Relaxed structures: C2/c ZrMo2O8(001) on I-42d CuGaSe2(110)

1 cell of ZrMo2O8(001) on 1 of CuGaSe2(110), with [110] along [1-11]; the film is strained by +0.8% and −3.8% in the plane and +1.7% along its normal. The learned potential PET-MAD placed the film on the substrate, for up to three pairs of terminations. DFT then relaxed up to 6 Å on each side of the interface, with the rest of the substrate held and the rest of the film rigid, and the same atoms of each slab alone.

The interface (12 Cu, 12 Ga, 12 Mo, 48 O, 24 Se and 6 Zr atoms), relaxed in r2SCAN+rVV10:
114
Lattice="6.7912 0 0 -2.1829 6.4309 0 0 0 56" pbc="T T F"
Se 3.39 2.473 6.703
Se -1.146 5.7 7.045
Ga 3.076 0.388 7.624
Cu 5.298 3.41 7.649
Cu 2.5 3.028 8.845
Ga 6.724 0.004 9.043
Se 0.098 2.423 9.058
Se 2.306 5.522 9.053
Se 3.437 2.401 10.989
Ga -1.067 3.226 11.013
Se -1.071 5.647 11.033
Cu 1.205 6.423 10.998
Cu 0 0 12.992
Se 0.021 2.399 13.007
Ga 2.304 3.215 12.992
Se 2.343 5.639 12.977
Ga 3.396 0 14.97
Se 3.435 2.424 14.985
Cu -1.091 3.215 14.97
Se -1.07 5.615 14.954
Ga 0 0 16.948
Se 0.039 2.424 16.932
Cu 2.304 3.215 16.948
Se 2.326 5.615 16.963
Cu 3.396 0 18.925
Se 3.417 2.399 18.91
Ga -1.091 3.215 18.925
Se -1.052 5.639 18.941
Cu 0 0 20.903
Se 0.021 2.399 20.919
Ga 2.304 3.215 20.903
Se 2.343 5.639 20.888
Ga 3.396 0 22.881
Se 3.435 2.424 22.897
Cu -1.091 3.215 22.881
Se -1.07 5.615 22.866
Se 0.017 2.434 24.838
Ga 0.014 0.016 24.852
Cu 2.286 3.23 24.85
Se 2.335 5.633 24.905
Se 3.361 2.396 26.832
Ga 5.644 3.21 26.833
Se -0.958 5.633 26.789
Cu 1.321 6.427 26.972
Cu 6.551 0.207 28.272
Ga 2.075 3.41 28.605
Se -0.121 2.478 28.855
Se 2.38 5.72 29.006
O 2.611 2.778 30.393
O 0.263 5.235 30.971
O 4.139 5.581 31.567
O 5.433 3.166 31.718
Mo 2.747 2.083 32.01
Zr 2.113 5.403 31.986
O 4.129 0.961 32.105
Mo -1.118 4.792 32.076
O 1.369 1.162 32.367
O 2.749 3.607 33.027
O 0.483 4.977 33.313
O 5.087 4.691 33.993
O 2.748 5.911 34.117
O -0.281 1.728 34.678
O 3.784 2.026 34.852
Mo 5.145 0.931 35.248
Zr 3.472 4.08 35.205
Mo -0.05 4.665 35.175
O 1.424 3.717 35.45
O 0.306 6.181 35.812
O 5.418 3.924 36.258
O 3.532 5.825 36.404
O 5.107 1.471 37.185
O 3.23 3.372 37.33
O 1.712 1.099 37.877
O 0.426 3.514 38.119
Mo 3.526 6.356 38.339
Zr 5.17 3.229 38.4
Mo 1.939 2.659 38.454
O 4.929 5.306 38.624
O 2.236 5.452 38.947
O 5.933 1.372 39.471
O 3.573 2.641 39.635
O 1.398 2.416 40.366
O -0.964 3.696 40.533
O 0.548 6.046 41.06
O 4.646 6.192 41.379
Mo 3.033 2.401 41.548
Zr -0.198 1.84 41.606
Mo -0.743 5.143 41.667
O 4.546 1.55 41.886
O 3.253 3.962 42.123
O 1.74 1.693 42.675
O -0.146 3.594 42.821
O -0.754 5.671 43.602
O 6.343 1.141 43.747
O 2.577 5.283 44.285
O 3.557 1.293 44.529
Zr 1.49 0.975 44.798
Mo -0.176 4.141 44.768
Mo 5.053 0.403 44.86
O 1.183 3.051 45.08
O 5.258 3.336 45.349
O 0.106 5.551 45.928
O -0.094 0.332 46.046
O 4.516 0.239 46.758
O 2.141 1.494 46.813
O 3.693 3.783 47.637
Mo 6.145 0.239 48.009
Mo 2.313 2.875 48.018
Zr 0.745 6.216 48.017
O 1.039 4.139 48.253
O -0.384 1.849 48.419
O -1.267 5.888 48.478
O 2.611 6.16 49.097
O 2.729 1.663 49.26

The strained slab of C2/c ZrMo2O8(001) alone (12 Mo, 48 O and 6 Zr atoms), relaxed in r2SCAN+rVV10:
66
Lattice="6.7912 0 0 -2.1829 6.4309 0 0 0 32" pbc="T T F"
O 2.241 3.4 6.748
O 0.17 5.327 6.915
O 4.054 5.607 7.542
O 5.343 3.213 7.599
O 3.922 0.925 7.771
Mo 2.654 2.194 7.99
Mo -1.175 4.823 8.008
Zr 2.047 5.296 7.992
O 1.28 1.272 8.363
O 2.808 3.564 9.204
O 0.458 4.827 9.248
O 5.058 4.729 9.963
O 2.686 5.959 10.073
O -0.297 1.759 10.673
O 3.781 2.022 10.93
Mo -0.092 4.667 11.143
Mo 5.143 0.931 11.24
Zr 3.462 4.085 11.213
O 1.408 3.785 11.489
O 0.208 6.22 11.707
O 5.413 3.932 12.258
O 3.527 5.834 12.404
O 5.101 1.48 13.184
O 3.224 3.38 13.329
O 1.706 1.108 13.876
O 0.421 3.522 14.119
Mo 3.521 6.364 14.338
Zr 5.164 3.238 14.399
Mo 1.933 2.667 14.453
O 4.923 5.315 14.624
O 2.231 5.461 14.947
O 5.927 1.38 15.47
O 3.568 2.65 15.634
O 1.393 2.424 16.365
O -0.97 3.705 16.532
O 0.543 6.054 17.06
O 4.641 6.201 17.378
Mo 3.028 2.41 17.548
Zr -0.203 1.849 17.605
Mo -0.749 5.152 17.666
O 4.541 1.558 17.886
O 3.248 3.97 18.123
O 1.734 1.701 18.675
O -0.151 3.603 18.821
O -0.76 5.68 19.601
O 6.337 1.149 19.746
O 2.572 5.292 20.284
O 3.551 1.301 20.528
Zr 1.485 0.984 20.797
Mo -0.181 4.15 20.768
Mo 5.048 0.411 20.859
O 1.178 3.059 21.079
O 5.253 3.344 21.348
O 0.101 5.56 21.928
O -0.099 0.341 22.046
O 4.511 0.248 22.758
O 2.136 1.502 22.812
O 3.688 3.791 23.637
Mo 6.14 0.248 24.009
Mo 2.308 2.884 24.017
Zr 0.74 6.224 24.017
O 1.034 4.148 24.252
O -0.389 1.857 24.418
O -1.272 5.897 24.478
O 2.606 6.169 25.097
O 2.724 1.671 25.259
